Relaxed surfaces of BiLu2O3Cl3 (P21/m)

Miller indices refer to the conventional cell with roughly a = 11.3 Å, b = 3.7 Å, c = 9.4 Å, beta = 114.4°. A slab's termination, or an adsorbate's site, needn't be the most stable one. Unless it was free, the lattice is the bulk crystal's, which may come from another functional.

A (001) slab (4 Bi, 12 Cl, 8 Lu and 12 O atoms), relaxed in r2SCAN:
36
Lattice="3.7181 0 0 0 11.3914 0 0 0 28.5215" pbc="T T F"
Cl 0.93 2.415 7.623
Cl 0.93 6.977 7.591
Cl 0.93 10.417 7.704
Bi 2.789 4.742 9.008
Lu 2.789 0.846 9.09
Lu 2.789 8.516 9.132
O 2.789 2.813 10.248
O 0.93 4.69 10.231
O 2.789 6.578 10.207
O 2.789 10.395 10.234
O 0.93 0.915 10.299
O 0.93 8.493 10.308
Lu 0.93 6.64 11.417
Lu 0.93 10.382 11.397
Bi 0.93 2.756 11.487
Cl 2.789 5.035 12.84
Cl 2.789 0.58 12.893
Cl 2.789 8.458 12.85
Cl 0.93 10.65 15.628
Cl 0.93 2.773 15.671
Cl 0.93 6.196 15.682
Bi 2.789 8.475 17.034
Lu 2.789 0.849 17.124
Lu 2.789 4.591 17.104
O 2.789 2.738 18.214
O 2.789 10.316 18.223
O 0.93 0.835 18.287
O 0.93 4.653 18.314
O 2.789 6.54 18.29
O 0.93 8.418 18.274
Lu 0.93 2.715 19.39
Lu 0.93 10.385 19.432
Bi 0.93 6.489 19.514
Cl 2.789 0.814 20.818
Cl 2.789 4.254 20.93
Cl 2.789 8.816 20.898
